Relaxed structures: P21/c La2SiO5(100) on I41/a SrZnF4(112)

1 cell of La2SiO5(100) on 1 of SrZnF4(112), with [001] along [11-1]; the film is strained by +2.3% and −1.1% in the plane and −0.4% along its normal. The learned potential PET-MAD placed the film on the substrate, for up to three pairs of terminations. DFT then relaxed up to 6 Å on each side of the interface, with the rest of the substrate held and the rest of the film rigid, and the same atoms of each slab alone.

The interface (48 F, 24 La, 60 O, 12 Si, 12 Sr and 12 Zn atoms), relaxed in r2SCAN+rVV10:
168
Lattice="6.9337 0 0 0 7.6744 0 0 0 57.6" pbc="T T F"
F 1.486 0.562 7.031
F 0.668 4.002 6.986
F 3.843 6.045 7.078
F 4.163 1.636 7.466
Zn 3.116 7.642 7.793
Sr 6.605 1.849 7.874
Sr 3.053 3.898 7.851
Zn 6.704 5.424 8.134
F 5.428 4.032 8.397
F 6.085 7.189 8.574
F 1.585 5.677 8.742
F 1.681 2.374 9.192
F 3.295 7.492 9.738
F 5.974 2.141 10.239
F 3.553 4.119 10.315
F 6.376 5.351 10.666
Zn 1.922 1.928 11.037
Zn 5.301 3.761 11.022
Sr 5.368 7.614 11.025
Sr 1.916 5.789 11.099
F 0.879 0.327 11.344
F 3.632 1.596 11.84
F 1.25 3.528 11.878
F 3.974 6.078 12.356
F 5.429 3.515 12.949
F 1.22 6.066 13.427
F 5.771 0.322 13.465
F 1.576 1.609 13.964
Zn 0.563 0 14.251
Sr 4.03 1.919 14.251
Sr 0.563 3.837 14.251
Zn 4.03 5.756 14.251
F 3.017 4.147 14.537
F 5.755 5.434 15.036
F 3.373 7.365 15.074
F 6.098 2.241 15.552
F 0.618 7.352 16.145
F 3.343 2.228 16.623
F 0.961 4.159 16.661
F 3.7 5.446 17.16
Sr 2.687 0 17.447
Zn 6.153 1.919 17.447
Zn 2.687 3.837 17.447
Sr 6.153 5.756 17.447
F 5.14 0.31 17.733
F 0.945 1.596 18.232
F 5.497 3.528 18.27
F 1.288 6.078 18.748
F 2.742 3.515 19.341
F 5.459 6.109 19.811
F 3.089 0.143 19.912
F 5.834 1.648 20.32
Sr 1.347 1.844 20.598
Sr 4.802 3.914 20.632
Zn 1.487 5.886 20.65
Zn 4.866 0.034 20.753
F 0.44 4.231 21.155
F 0.661 7.363 21.508
F 3.052 5.383 21.598
F 3.499 2.152 21.713
F 5.038 7.298 22.6
F 5.273 4.375 22.949
F 0.89 2.214 22.951
Zn 0.217 4.016 23.252
Zn 3.193 1.96 23.581
F 1.109 5.585 23.946
F 2.437 0.284 23.957
Sr 3.683 5.907 24.089
Sr 0.015 0.134 24.283
F 4.954 1.665 24.333
F 2.745 3.58 24.453
F 6.747 3.547 25.093
O 5.364 6.712 25.809
O 0.208 1.338 26.647
La 5.057 2.5 26.596
La 1.547 4.449 26.576
O 3.896 4.715 26.606
O 1.86 6.877 26.653
O 2.748 1.866 27.124
Si 5.075 5.763 27.066
Si 1.577 0.693 27.237
O 6.273 4.677 27.441
O 4.809 6.455 28.538
O 1.433 0.533 28.888
O 5.113 2.418 28.926
O 1.693 4.308 28.904
La 2.852 2.397 29.745
La 6.333 4.345 29.822
La 6.066 0.482 29.896
La 2.609 6.295 29.871
O 3.812 0.463 30.808
O 0.321 6.279 30.795
O 0.599 2.496 30.897
O 4.075 4.317 30.888
O 6.128 0.929 32.371
O 2.657 5.865 32.371
Si 0.398 2.042 32.453
Si 3.861 4.752 32.455
O 1.68 1.209 33.042
O 5.14 5.588 33.046
La 3.962 0.276 33.24
La 0.492 6.518 33.239
O 0.13 3.276 33.44
O 3.593 3.519 33.442
O 2.373 7.114 34.986
O 5.847 7.361 34.984
La 2.007 2.679 35.186
La 5.477 4.114 35.189
O 4.292 1.748 35.384
O 0.823 5.048 35.381
Si 5.575 0.916 35.974
Si 2.105 5.88 35.972
O 6.775 2.033 36.06
O 3.308 4.765 36.052
O 5.377 0.487 37.542
O 1.908 6.306 37.541
O 2.184 2.481 37.626
O 5.652 4.314 37.624
La 6.87 2.441 38.527
La 3.401 4.354 38.519
La 3.105 0.517 38.663
La 6.571 6.277 38.664
O 0.855 0.476 39.563
O 4.599 2.471 39.645
O 1.133 4.324 39.646
O 4.322 6.319 39.559
O 3.199 0.929 41.131
O 6.662 5.865 41.13
Si 4.402 2.042 41.213
Si 0.932 4.752 41.214
O 5.685 1.209 41.802
O 2.211 5.588 41.806
La 1.033 0.276 42
La 4.497 6.518 41.998
O 4.135 3.276 42.2
O 0.663 3.519 42.202
O 6.378 7.114 43.746
O 2.918 7.361 43.743
La 6.011 2.679 43.946
La 2.548 4.114 43.949
O 1.363 1.748 44.143
O 4.828 5.048 44.141
Si 2.646 0.916 44.734
Si 6.11 5.88 44.732
O 3.846 2.033 44.819
O 0.379 4.765 44.811
O 2.44 0.443 46.282
O 5.907 6.349 46.281
O 6.191 2.436 46.384
O 2.724 4.353 46.381
La 3.933 2.518 47.272
La 0.465 4.278 47.263
La 0.188 0.508 47.469
La 3.654 6.287 47.469
O 1.712 2.304 48.342
O 5.18 4.493 48.34
O 4.782 0.558 48.365
O 1.317 6.229 48.365
O 0.136 1.081 49.951
Si 1.453 2.086 49.983
Si 4.92 4.704 49.981
O 3.605 5.712 49.954
O 4.715 3.198 50.52
O 1.251 3.589 50.53
La 4.839 0.851 50.609
La 1.374 5.937 50.609
O 2.569 1.096 50.651
O 6.039 5.691 50.651

The strained slab of P21/c La2SiO5(100) alone (24 La, 60 O and 12 Si atoms), relaxed in r2SCAN+rVV10:
96
Lattice="6.9337 0 0 0 7.6744 0 0 0 38.4" pbc="T T F"
O 0.477 1.901 7.113
O 3.946 4.963 7.109
La 5.131 2.143 7.204
La 1.665 4.723 7.205
O 1.785 7.074 7.241
O 5.249 7.466 7.235
Si 1.58 0.901 7.797
O 2.891 1.921 7.835
O 6.359 4.947 7.834
Si 5.046 5.966 7.794
O 1.31 0.684 9.436
O 5.173 2.438 9.446
O 1.707 4.429 9.447
O 4.775 6.184 9.432
La 2.84 2.481 10.32
La 6.306 4.387 10.318
La 6.03 0.482 10.527
La 2.563 6.386 10.527
O 3.769 0.56 11.402
O 0.3 6.307 11.401
O 0.591 2.548 11.505
O 4.058 4.322 11.507
O 6.115 0.967 12.979
O 2.644 5.902 12.978
Si 0.385 2.08 13.061
Si 3.848 4.79 13.062
O 1.668 1.247 13.65
O 5.127 5.626 13.654
La 3.95 0.313 13.848
La 0.48 6.555 13.846
O 0.117 3.313 14.048
O 3.58 3.557 14.05
O 2.361 7.152 15.594
O 5.834 7.398 15.591
La 1.994 2.716 15.794
La 5.464 4.151 15.796
O 4.28 1.785 15.991
O 0.811 5.086 15.989
Si 5.562 0.954 16.582
Si 2.093 5.918 16.579
O 6.763 2.071 16.667
O 3.296 4.803 16.659
O 5.364 0.525 18.15
O 1.895 6.343 18.149
O 2.172 2.518 18.234
O 5.639 4.352 18.232
La 6.857 2.478 19.135
La 3.389 4.391 19.127
La 3.092 0.554 19.271
La 6.558 6.315 19.272
O 0.843 0.513 20.171
O 4.309 6.356 20.167
O 4.587 2.509 20.252
O 1.121 4.362 20.253
O 3.186 0.967 21.738
O 6.649 5.902 21.738
Si 4.39 2.08 21.821
Si 0.919 4.79 21.822
O 5.672 1.247 22.41
O 2.198 5.626 22.414
La 1.02 0.313 22.607
La 4.484 6.555 22.606
O 4.122 3.313 22.808
O 0.651 3.557 22.81
O 6.366 7.152 24.353
O 2.905 7.398 24.351
La 5.999 2.716 24.554
La 2.535 4.151 24.556
O 4.815 5.086 24.749
O 1.351 1.785 24.751
Si 2.633 0.954 25.342
Si 6.097 5.918 25.339
O 3.834 2.071 25.427
O 0.367 4.803 25.419
O 2.428 0.481 26.89
O 5.894 6.387 26.889
O 6.179 2.473 26.991
O 2.711 4.39 26.989
La 3.921 2.556 27.879
La 0.452 4.315 27.87
La 0.175 0.546 28.077
La 3.641 6.324 28.076
O 1.7 2.341 28.95
O 5.168 4.53 28.948
O 4.769 0.596 28.973
O 1.304 6.266 28.973
O 0.123 1.118 30.559
Si 1.44 2.123 30.59
Si 4.907 4.741 30.588
O 3.592 5.75 30.562
O 4.703 3.235 31.128
O 1.239 3.626 31.138
La 4.827 0.888 31.217
La 1.362 5.975 31.217
O 2.556 1.133 31.259
O 6.026 5.728 31.259
